Relaxed structures: amorphous Sc0.7Sn0.3O1.65 on 4H-SiC

The learned potential PET-MAD made the insulator by melting and quenching. DFT then relaxed each cell, the stacks only partly.

A periodic stack with two interfaces, and hydrogen caps where the channel is cut (C120H24O73Sc26Si120Sn11), relaxed in r2SCAN:
374
Lattice="9.2284 5.328 0 -9.2284 5.328 0 0 0 43.5599" pbc="T T T"
Si -4.557 2.658 0.032
Si 1.597 8.008 0.013
C 0.05 1.771 0.576
C -7.642 4.437 0.643
C -4.558 4.428 0.639
C -1.489 4.433 0.643
C 1.582 4.43 0.607
C 4.649 4.42 0.612
C -6.091 7.088 0.596
C -3.029 7.112 0.576
C 0.043 7.103 0.603
C 3.115 7.092 0.634
C 6.198 7.076 0.623
C -1.489 9.764 0.625
Si -3.066 1.774 2.501
Si 0.009 1.781 2.475
Si 3.086 1.781 2.481
Si -7.684 4.445 2.509
Si -4.606 4.444 2.508
Si -1.531 4.444 2.504
Si 1.545 4.441 2.488
Si 4.619 4.439 2.489
Si 7.698 4.444 2.497
Si -3.07 7.114 2.476
Si 0.005 7.109 2.495
Si 3.081 7.104 2.509
C -1.538 0.888 3.142
C 1.538 0.888 3.142
C -6.152 3.552 3.142
C -3.076 3.552 3.142
C 0 3.552 3.142
C 3.076 3.552 3.142
C 6.152 3.552 3.142
C -4.614 6.216 3.142
C -1.538 6.216 3.142
C 1.538 6.216 3.142
C 4.614 6.216 3.142
C 0 8.88 3.142
Si -1.538 0.888 5.036
Si 1.538 0.888 5.036
Si -6.152 3.552 5.036
Si -3.076 3.552 5.036
Si 0 3.552 5.036
Si 3.076 3.552 5.036
Si 6.152 3.552 5.036
Si -4.614 6.216 5.036
Si -1.538 6.216 5.036
Si 1.538 6.216 5.036
Si 4.614 6.216 5.036
Si 0 8.88 5.036
C -3.076 1.776 5.666
C 0 1.776 5.666
C 3.076 1.776 5.666
C -7.69 4.44 5.666
C -4.614 4.44 5.666
C -1.538 4.44 5.666
C 1.538 4.44 5.666
C 4.614 4.44 5.666
C 7.69 4.44 5.666
C -3.076 7.104 5.666
C 0 7.104 5.666
C 3.076 7.104 5.666
Si -3.076 1.776 7.554
Si 0 1.776 7.554
Si 3.076 1.776 7.554
Si -7.69 4.44 7.554
Si -4.614 4.44 7.554
Si -1.538 4.44 7.554
Si 1.538 4.44 7.554
Si 4.614 4.44 7.554
Si 7.69 4.44 7.554
Si -3.076 7.104 7.554
Si 0 7.104 7.554
Si 3.076 7.104 7.554
C 0 0 8.178
C -4.614 2.664 8.178
C -1.538 2.664 8.178
C 1.538 2.664 8.178
C 4.614 2.664 8.178
C -6.152 5.328 8.178
C -3.076 5.328 8.178
C 0 5.328 8.178
C 3.076 5.328 8.178
C 6.152 5.328 8.178
C -1.538 7.992 8.178
C 1.538 7.992 8.178
Si 0 0 10.071
Si -4.614 2.664 10.071
Si -1.538 2.664 10.071
Si 1.538 2.664 10.071
Si 4.614 2.664 10.071
Si -6.152 5.328 10.071
Si -3.076 5.328 10.071
Si 0 5.328 10.071
Si 3.076 5.328 10.071
Si 6.152 5.328 10.071
Si -1.538 7.992 10.071
Si 1.538 7.992 10.071
C -3.076 1.776 10.702
C 0 1.776 10.702
C 3.076 1.776 10.702
C -7.69 4.44 10.702
C -4.614 4.44 10.702
C -1.538 4.44 10.702
C 1.538 4.44 10.702
C 4.614 4.44 10.702
C 7.69 4.44 10.702
C -3.076 7.104 10.702
C 0 7.104 10.702
C 3.076 7.104 10.702
H -3.076 1.776 11.772
H 0 1.776 11.772
H 3.076 1.776 11.772
H -7.69 4.44 11.772
H -4.614 4.44 11.772
H -1.538 4.44 11.772
H 1.538 4.44 11.772
H 4.614 4.44 11.772
H 7.69 4.44 11.772
H -3.076 7.104 11.772
H 0 7.104 11.772
H 3.076 7.104 11.772
H -3.076 1.776 15.632
H 0 1.776 15.632
H 3.076 1.776 15.632
H -7.69 4.44 15.632
H -4.614 4.44 15.632
H -1.538 4.44 15.632
H 1.538 4.44 15.632
H 4.614 4.44 15.632
H 7.69 4.44 15.632
H -3.076 7.104 15.632
H 0 7.104 15.632
H 3.076 7.104 15.632
C -3.076 1.776 16.702
C 0 1.776 16.702
C 3.076 1.776 16.702
C -7.69 4.44 16.702
C -4.614 4.44 16.702
C -1.538 4.44 16.702
C 1.538 4.44 16.702
C 4.614 4.44 16.702
C 7.69 4.44 16.702
C -3.076 7.104 16.702
C 0 7.104 16.702
C 3.076 7.104 16.702
Si 0 0 17.333
Si -4.614 2.664 17.333
Si -1.538 2.664 17.333
Si 1.538 2.664 17.333
Si 4.614 2.664 17.333
Si -6.152 5.328 17.333
Si -3.076 5.328 17.333
Si 0 5.328 17.333
Si 3.076 5.328 17.333
Si 6.152 5.328 17.333
Si -1.538 7.992 17.333
Si 1.538 7.992 17.333
C 0 0 19.227
C -4.614 2.664 19.227
C -1.538 2.664 19.227
C 1.538 2.664 19.227
C 4.614 2.664 19.227
C -6.152 5.328 19.227
C -3.076 5.328 19.227
C 0 5.328 19.227
C 3.076 5.328 19.227
C 6.152 5.328 19.227
C -1.538 7.992 19.227
C 1.538 7.992 19.227
Si -3.076 1.776 19.85
Si 0 1.776 19.85
Si 3.076 1.776 19.85
Si -7.69 4.44 19.85
Si -4.614 4.44 19.85
Si -1.538 4.44 19.85
Si 1.538 4.44 19.85
Si 4.614 4.44 19.85
Si 7.69 4.44 19.85
Si -3.076 7.104 19.85
Si 0 7.104 19.85
Si 3.076 7.104 19.85
C -3.076 1.776 21.738
C 0 1.776 21.738
C 3.076 1.776 21.738
C -7.69 4.44 21.738
C -4.614 4.44 21.738
C -1.538 4.44 21.738
C 1.538 4.44 21.738
C 4.614 4.44 21.738
C 7.69 4.44 21.738
C -3.076 7.104 21.738
C 0 7.104 21.738
C 3.076 7.104 21.738
Si -1.538 0.888 22.368
Si 1.538 0.888 22.368
Si -6.152 3.552 22.368
Si -3.076 3.552 22.368
Si 0 3.552 22.368
Si 3.076 3.552 22.368
Si 6.152 3.552 22.368
Si -4.614 6.216 22.368
Si -1.538 6.216 22.368
Si 1.538 6.216 22.368
Si 4.614 6.216 22.368
Si 0 8.88 22.368
C -1.538 0.888 24.262
C 1.538 0.888 24.262
C -6.152 3.552 24.262
C -3.076 3.552 24.262
C 0 3.552 24.262
C 3.076 3.552 24.262
C 6.152 3.552 24.262
C -4.614 6.216 24.262
C -1.538 6.216 24.262
C 1.538 6.216 24.262
C 4.614 6.216 24.262
C 0 8.88 24.262
Si -0.008 1.782 24.893
Si 3.064 1.782 24.916
Si -7.696 4.444 24.898
Si -4.619 4.444 24.908
Si -1.54 4.442 24.906
Si 1.532 4.442 24.926
Si 7.682 4.441 24.887
Si 4.604 4.45 24.899
Si -3.085 7.104 24.886
Si -0.003 7.101 24.913
Si 3.068 7.109 24.937
Si 6.139 7.108 24.906
C -3.125 7.099 26.745
C -0.057 1.779 26.773
C 3.016 1.788 26.814
C -1.566 4.432 26.79
C 1.494 4.436 26.826
C 7.647 4.436 26.761
C -4.646 4.45 26.787
C 4.567 4.462 26.766
C -0.037 7.093 26.804
C 6.094 7.105 26.796
C 1.491 9.781 26.772
C 3.027 7.12 26.857
Si -1.604 2.659 27.415
Si 4.567 2.691 27.391
Si -6.199 5.338 27.438
Si -3.097 5.341 27.403
Si 6.105 5.325 27.403
Si 9.172 5.338 27.355
Si -1.596 7.981 27.378
Si -4.661 2.698 27.475
Si 1.46 2.658 27.462
Si -0.051 5.33 27.483
Si 3.032 5.333 27.497
Si 1.469 8.032 27.467
O -0.119 0.086 29.018
O 4.58 2.773 28.991
O -6.2 5.268 29.043
O -3.029 5.303 29.032
O -1.657 7.962 28.991
O -1.686 2.57 29.061
O 1.23 2.662 29.112
O -4.593 2.779 29.118
O -0.099 5.251 29.131
O 2.945 5.275 29.118
O 6.103 5.283 29.051
O 1.345 8.137 29.084
Sc 1.515 4.444 30.244
Sc -4.666 4.763 30.21
Sn -3.144 8.675 30.159
Sn -0.337 1.798 30.341
Sc 5.554 6.794 30.442
Sn 0.547 9.361 30.41
Sc -1.675 5.029 30.631
O -3.751 6.931 31.108
O -1.312 9.111 31.217
O -0.231 3.589 31.333
O 0.776 0.515 31.419
O -3.123 3.788 31.375
O 5.242 4.746 31.438
O -1.97 1.307 31.54
O 2.505 3.292 31.817
O -5.742 4.857 31.845
O 1.36 8.373 31.913
O 1.46 5.595 32.033
O 4.134 6.951 32.051
O -1.422 6.294 32.23
Sn 3.453 5.024 32.406
Sc -6.845 6.464 32.733
Sc 7.399 4.865 32.859
Sn -3.353 6.933 33.023
Sn 3.112 8.54 32.986
Sc 0.174 7.207 33.089
Sc -2.759 2.767 33.232
Sc 0.591 3.955 33.252
O -3.143 8.824 33.668
O -5.253 7.047 33.854
O 1.121 2.144 34.012
O -4.478 3.277 34.159
O -6.844 4.806 34.175
O 7.234 6.32 34.209
O -0.577 8.966 34.236
O -1.232 3.506 34.299
O 2.875 4.726 34.298
O -3.154 5.55 34.356
O 1.963 7.474 34.352
O 0.061 5.669 34.541
Sc -0.521 1.811 35.34
Sc -4.988 4.997 35.306
Sc 3.159 2.925 35.392
Sc 1.088 9.235 35.491
Sc -2.47 9.014 35.603
Sc -1.716 5.18 35.724
Sn 1.667 5.837 35.709
O 1.41 3.684 36.264
O -2.086 7.259 36.4
O 0.406 0.249 36.549
O 4.828 3.489 36.499
O -5.843 6.576 36.46
O -3.512 4.971 36.846
O 0.9 7.567 36.788
O -6.449 4.183 36.859
O 6.842 5.166 36.899
O -1.298 2.622 37.126
O 2.902 5.764 37.214
O 4.674 7.453 37.185
O -0.558 5.286 37.46
Sc 4.946 5.406 37.627
Sc -4.02 6.939 37.638
Sc 2.783 7.734 37.858
Sc -3.191 3.203 37.983
Sc 0.472 3.622 38.036
Sn -7.103 5.838 37.951
Sc -0.824 7.142 38.051
Sc -1.171 0.693 38.263
O 0.672 1.647 38.746
O -5.692 6.921 39.016
O 6.289 6.673 39.115
O -2.672 7.277 39.075
O -1.177 9.592 39.414
O -4.101 4.094 39.519
O -7.277 4.296 39.475
O 1.704 4.326 39.525
O 4.759 4.431 39.56
O 0.422 7.27 39.651
O 3.279 7.187 39.81
Sc 3.074 3.046 40.387
Sc -2.909 8.679 40.466
Sc 1.633 5.97 40.61
Sc 5.012 6.23 40.617
Sn -5.637 3.793 40.66
Sn -1.644 4.374 40.708
Sn 0.268 9.031 40.66
O 4.725 2.729 41.809
O -1.579 2.727 41.909
O 1.794 2.675 41.876
O -6.031 5.247 41.925
O 6.186 5.211 41.903
O -2.956 5.313 41.922
O 0.049 5.322 41.901
O 3.178 5.354 41.885
O 1.665 8.036 41.913
O -1.383 8.132 41.858
O 0.138 10.573 41.903
O 4.669 7.924 41.958
Si -4.566 8 43.442
Si -1.501 2.675 43.509
Si 1.606 2.669 43.455
Si -9.17 5.33 43.507
Si -6.095 5.321 43.536
Si -3.018 5.334 43.524
Si 0.041 5.325 43.533
Si 3.13 5.324 43.518
Si 6.206 5.307 43.523
Si -1.475 8.017 43.495

A periodic stack with two interfaces, and hydrogen caps where the channel is cut (C120H24O73Sc26Si120Sn11), relaxed in r2SCAN:
374
Lattice="9.2284 5.328 0 -9.2284 5.328 0 0 0 43.5033" pbc="T T T"
Si 1.556 2.651 0.029
Si -3.082 5.341 0.014
Si 3.088 5.349 -0.003
Si 6.139 5.372 0.032
C -3.033 1.817 0.6
C 0.012 1.784 0.608
C 3.091 1.794 0.637
C -4.608 4.446 0.613
C -7.675 4.47 0.566
C -1.527 4.461 0.592
C 1.533 4.454 0.571
C 4.616 4.466 0.64
C 7.686 4.46 0.604
C -3.071 7.135 0.574
C 0.008 7.133 0.62
C 3.094 7.114 0.627
Si -3.065 1.787 2.498
Si -0.001 1.775 2.509
Si -7.685 4.447 2.486
Si -4.615 4.438 2.501
Si -1.538 4.44 2.5
Si 1.537 4.444 2.498
Si 4.613 4.443 2.52
Si 7.691 4.44 2.506
Si -6.149 7.104 2.514
Si -3.075 7.111 2.495
Si -0.001 7.107 2.505
Si 3.08 7.104 2.507
C -1.538 0.888 3.142
C 1.538 0.888 3.142
C -6.152 3.552 3.142
C -3.076 3.552 3.142
C 0 3.552 3.142
C 3.076 3.552 3.142
C 6.152 3.552 3.142
C -4.614 6.216 3.142
C -1.538 6.216 3.142
C 1.538 6.216 3.142
C 4.614 6.216 3.142
C 0 8.88 3.142
Si -1.538 0.888 5.036
Si 1.538 0.888 5.036
Si -6.152 3.552 5.036
Si -3.076 3.552 5.036
Si 0 3.552 5.036
Si 3.076 3.552 5.036
Si 6.152 3.552 5.036
Si -4.614 6.216 5.036
Si -1.538 6.216 5.036
Si 1.538 6.216 5.036
Si 4.614 6.216 5.036
Si 0 8.88 5.036
C -3.076 1.776 5.666
C 0 1.776 5.666
C 3.076 1.776 5.666
C -7.69 4.44 5.666
C -4.614 4.44 5.666
C -1.538 4.44 5.666
C 1.538 4.44 5.666
C 4.614 4.44 5.666
C 7.69 4.44 5.666
C -3.076 7.104 5.666
C 0 7.104 5.666
C 3.076 7.104 5.666
Si -3.076 1.776 7.554
Si 0 1.776 7.554
Si 3.076 1.776 7.554
Si -7.69 4.44 7.554
Si -4.614 4.44 7.554
Si -1.538 4.44 7.554
Si 1.538 4.44 7.554
Si 4.614 4.44 7.554
Si 7.69 4.44 7.554
Si -3.076 7.104 7.554
Si 0 7.104 7.554
Si 3.076 7.104 7.554
C 0 0 8.178
C -4.614 2.664 8.178
C -1.538 2.664 8.178
C 1.538 2.664 8.178
C 4.614 2.664 8.178
C -6.152 5.328 8.178
C -3.076 5.328 8.178
C 0 5.328 8.178
C 3.076 5.328 8.178
C 6.152 5.328 8.178
C -1.538 7.992 8.178
C 1.538 7.992 8.178
Si 0 0 10.071
Si -4.614 2.664 10.071
Si -1.538 2.664 10.071
Si 1.538 2.664 10.071
Si 4.614 2.664 10.071
Si -6.152 5.328 10.071
Si -3.076 5.328 10.071
Si 0 5.328 10.071
Si 3.076 5.328 10.071
Si 6.152 5.328 10.071
Si -1.538 7.992 10.071
Si 1.538 7.992 10.071
C -3.076 1.776 10.702
C 0 1.776 10.702
C 3.076 1.776 10.702
C -7.69 4.44 10.702
C -4.614 4.44 10.702
C -1.538 4.44 10.702
C 1.538 4.44 10.702
C 4.614 4.44 10.702
C 7.69 4.44 10.702
C -3.076 7.104 10.702
C 0 7.104 10.702
C 3.076 7.104 10.702
H -3.076 1.776 11.772
H 0 1.776 11.772
H 3.076 1.776 11.772
H -7.69 4.44 11.772
H -4.614 4.44 11.772
H -1.538 4.44 11.772
H 1.538 4.44 11.772
H 4.614 4.44 11.772
H 7.69 4.44 11.772
H -3.076 7.104 11.772
H 0 7.104 11.772
H 3.076 7.104 11.772
H -3.076 1.776 15.632
H 0 1.776 15.632
H 3.076 1.776 15.632
H -7.69 4.44 15.632
H -4.614 4.44 15.632
H -1.538 4.44 15.632
H 1.538 4.44 15.632
H 4.614 4.44 15.632
H 7.69 4.44 15.632
H -3.076 7.104 15.632
H 0 7.104 15.632
H 3.076 7.104 15.632
C -3.076 1.776 16.702
C 0 1.776 16.702
C 3.076 1.776 16.702
C -7.69 4.44 16.702
C -4.614 4.44 16.702
C -1.538 4.44 16.702
C 1.538 4.44 16.702
C 4.614 4.44 16.702
C 7.69 4.44 16.702
C -3.076 7.104 16.702
C 0 7.104 16.702
C 3.076 7.104 16.702
Si 0 0 17.333
Si -4.614 2.664 17.333
Si -1.538 2.664 17.333
Si 1.538 2.664 17.333
Si 4.614 2.664 17.333
Si -6.152 5.328 17.333
Si -3.076 5.328 17.333
Si 0 5.328 17.333
Si 3.076 5.328 17.333
Si 6.152 5.328 17.333
Si -1.538 7.992 17.333
Si 1.538 7.992 17.333
C 0 0 19.227
C -4.614 2.664 19.227
C -1.538 2.664 19.227
C 1.538 2.664 19.227
C 4.614 2.664 19.227
C -6.152 5.328 19.227
C -3.076 5.328 19.227
C 0 5.328 19.227
C 3.076 5.328 19.227
C 6.152 5.328 19.227
C -1.538 7.992 19.227
C 1.538 7.992 19.227
Si -3.076 1.776 19.85
Si 0 1.776 19.85
Si 3.076 1.776 19.85
Si -7.69 4.44 19.85
Si -4.614 4.44 19.85
Si -1.538 4.44 19.85
Si 1.538 4.44 19.85
Si 4.614 4.44 19.85
Si 7.69 4.44 19.85
Si -3.076 7.104 19.85
Si 0 7.104 19.85
Si 3.076 7.104 19.85
C -3.076 1.776 21.738
C 0 1.776 21.738
C 3.076 1.776 21.738
C -7.69 4.44 21.738
C -4.614 4.44 21.738
C -1.538 4.44 21.738
C 1.538 4.44 21.738
C 4.614 4.44 21.738
C 7.69 4.44 21.738
C -3.076 7.104 21.738
C 0 7.104 21.738
C 3.076 7.104 21.738
Si -1.538 0.888 22.369
Si 1.538 0.888 22.369
Si -6.152 3.552 22.369
Si -3.076 3.552 22.369
Si 0 3.552 22.369
Si 3.076 3.552 22.369
Si 6.152 3.552 22.369
Si -4.614 6.216 22.369
Si -1.538 6.216 22.369
Si 1.538 6.216 22.369
Si 4.614 6.216 22.369
Si 0 8.88 22.369
C -1.538 0.888 24.262
C 1.538 0.888 24.262
C -6.152 3.552 24.262
C -3.076 3.552 24.262
C 0 3.552 24.262
C 3.076 3.552 24.262
C 6.152 3.552 24.262
C -4.614 6.216 24.262
C -1.538 6.216 24.262
C 1.538 6.216 24.262
C 4.614 6.216 24.262
C 0 8.88 24.262
Si -0.003 1.772 24.905
Si 3.073 1.777 24.899
Si -4.613 4.436 24.902
Si -1.543 4.435 24.91
Si 1.537 4.433 24.898
Si 4.61 4.436 24.911
Si -3.078 7.097 24.896
Si 0.001 7.099 24.889
Si 3.075 7.094 24.899
Si 6.154 7.1 24.906
Si -1.54 9.765 24.891
Si 1.533 9.766 24.893
C -0.017 1.755 26.814
C -4.62 4.416 26.8
C -1.553 4.42 26.834
C 1.52 4.406 26.795
C 4.597 4.415 26.816
C -6.163 7.094 26.791
C -3.078 7.075 26.794
C -0.002 7.081 26.787
C 3.065 7.063 26.793
C 6.152 7.08 26.809
C -1.552 9.747 26.784
C 1.518 9.754 26.778
Si 1.526 2.63 27.417
Si -6.175 5.315 27.405
Si -0.003 5.301 27.404
Si 6.135 5.295 27.433
Si 4.597 7.948 27.4
Si -4.617 7.957 27.432
Si -1.543 7.974 27.367
Si 1.546 7.981 27.394
Si -0.019 10.63 27.419
Si -1.552 2.642 27.474
Si -3.096 5.306 27.452
Si 3.048 5.28 27.464
O -6.198 5.293 29.01
O 4.582 7.893 29.042
O -1.494 7.978 29.045
O 1.549 7.987 29.035
O 1.439 2.628 29.099
O -1.53 2.66 29.143
O 2.965 5.194 29.098
O -3.1 5.313 29.143
O 0.036 5.331 29.085
O 6.173 5.28 29.073
O 9.096 5.318 29.077
O -4.572 7.884 29.055
Sn 0.164 7.126 30.142
Sc -5.39 4.067 30.251
Sn 0.066 1.55 30.385
Sn 1.826 4.259 30.44
Sn -3.493 6.97 30.419
Sc -1.708 9.649 30.442
Sc 5.675 6.755 30.473
Sc -1.74 4.234 30.707
O -1.559 6.295 31.088
O -3.491 3.347 31.234
O 0.083 3.416 31.197
O 7.558 6.164 31.202
O -0.168 8.627 31.449
O 1.283 5.991 31.47
O -3.192 8.66 31.451
O -4.702 5.795 31.552
O 3 3.291 31.717
O -7.929 5.982 31.708
O 4.447 5.934 31.82
O 2.929 8.624 31.843
Sc 4.612 4.138 32.845
Sc 2.914 6.8 32.828
Sc -6.425 6.878 32.841
Sc 1.197 9.504 32.776
Sc -4.151 4.276 32.932
O -2.007 4.713 32.999
Sc -0.733 6.367 33.063
O 1.11 7.588 33.746
O -6.297 4.994 33.865
O -4.838 7.674 33.904
O 2.961 5.075 34.078
O 4.426 7.834 34.152
O 1.438 2.244 34.313
O 5.936 4.843 34.347
O -0.165 10.176 34.307
O -1.736 2.189 34.43
O -1.848 7.398 34.454
O 0.094 5.23 34.634
O -3.733 4.965 34.836
Sc -1.714 4.162 35.017
Sn 5.754 6.654 35.204
Sn -0.093 1.278 35.33
Sn 1.798 4.005 35.317
Sc -3.702 6.915 35.263
Sc -1.69 9.292 35.267
Sc -5.581 4.125 35.492
Sc 0.815 7.011 35.614
O 0.015 3.137 36.33
O 2.479 8.049 36.396
O -3.268 2.908 36.541
O 7.449 5.8 36.477
O 3.038 3.067 36.692
O -8.089 5.598 36.738
O 4.617 5.824 36.823
O -0.383 8.233 36.776
O -1.844 5.407 36.884
O 1.514 5.507 36.895
O -3.154 8.133 36.969
O -5.162 5.379 37.126
Sc -6.557 6.698 37.801
Sc 4.55 4 37.897
Sc -3.452 4.349 37.923
Sn 3.049 6.798 37.896
Sc -0.07 4.263 38.026
Sn -1.766 7.091 38.082
Sn 0.709 9.476 38.147
Sc 6.561 6.712 38.198
O -1.856 3.462 38.904
O 4.707 7.618 38.909
O 1.642 7.876 38.97
O 5.824 4.988 39.249
O 3.205 5.215 39.194
O -0.496 5.896 39.241
O 3.77 2.409 39.263
O -7.709 5.669 39.309
O -3.127 5.98 39.273
O -0.893 8.632 39.262
O 0.97 3.192 39.416
O -1.173 0.837 39.468
Sn 0.303 1.607 40.541
Sc 2.756 3.705 40.537
Sc 7.344 4.581 40.602
Sc -1.64 4.618 40.658
Sc 4.563 6.345 40.676
Sc 0.257 7.301 40.667
Sc -4.589 6.405 40.755
O -1.263 2.82 41.758
O 4.498 2.756 41.836
O 3.149 5.285 41.841
O 9.059 5.403 41.82
O -5.944 5.49 41.826
O -0.108 5.493 41.806
O -1.415 8.125 41.791
O 1.581 2.573 41.859
O -3.085 5.372 41.856
O 6.04 5.412 41.888
O 1.571 7.943 41.882
O 4.663 7.88 41.855
Si -1.486 2.697 43.427
Si -6.114 5.357 43.438
Si -0.006 0.013 43.486
Si -4.596 2.672 43.467
Si 4.601 2.709 43.496
Si -0.005 5.378 43.467
Si -1.515 8.023 43.453
Si 1.57 8.006 43.492
